Crystal record: LuSiO (R-3m)

This crystal was built from GdSiO (R-3m; itself a constructed crystal) by replacing Gd by La, then replacing La by Lu.

Method
Our DFT code relaxed the cell in r2SCAN, with our DFT code's soft PAW datasets, plane waves to 500 eV, Gaussian smearing of 0.1 eV. A copy was also relaxed with the hybrid HSE06 (our DFT code), PBEsol (VASP) and the machine-learned potential MACE-MPA-0.

Computing times, on virtual CPUs of a shared AMD EPYC server
Method | k-points | One run
r2SCAN (our DFT code) | 11×11×4 | 66 s on 1 CPU
r2SCAN (VASP) | 11×11×4 | not given
PBEsol (VASP) | 11×11×4 | not given
r2SCAN (our DFT code, second run) | 11×11×4 | 49 s on 1 CPU
TM (VASP) | 11×11×4 | not given
r2SCANh (VASP) | 4×4×2 | not given
HSE06 (our DFT code) | 10×10×4 | 80 s on 4 CPUs
MACE-MPA-0 | n/a | under 1 s on 1 CPU
One run is the wall time to compute the 6-atom cell from scratch, at fixed geometry with those k-points, plus any analysis of its bands, orbitals and charges, which differs between methods. Semilocal runs correct the energies, forces and stresses of r2SCANh (VASP) for a coarse k-mesh, and a single run's time leaves them out.

Structure
{"space_group": "R-3m (No. 166, hexagonal axes)", "abc_angstrom": [3.717, 3.717, 24.391], "angles": [90, 90, 120], "sites": [["O", "6c", 0, 0, 0.1313], ["Si", "6c", 0, 0, 0.3536], ["Lu", "6c", 0, 0, 0.2238]]}

Lu has 4 O at 2.21 to 2.26 Å.

Properties
Property | r2SCAN | HSE06 | PBEsol | MACE-MPA-0
Band gap (eV) | 0.88 | 1.29 | 0.62 | n/a
Formation energy (eV/atom) | −2.335 | −2.234 | −2.207 | −2.308
Volume per atom (Å³) | 16.21 | 16.35 | 15.98 | 16.14
Bulk modulus (GPa) | n/a | 117 | n/a | 136
Harmonic-mean hole mass (m_e) | 0.61 | 0.62 | 0.54 | n/a
Shear modulus (GPa) | n/a | 73 | n/a | 80
Debye temperature from elasticity (K) | n/a | 408 | n/a | 427
Highest TO phonon at Γ (cm⁻¹) | n/a | 475 | n/a | 458

In r2SCAN the gap is indirect.

Stability
At 0 K, HSE06 finds no imaginary vibration at the zone centre.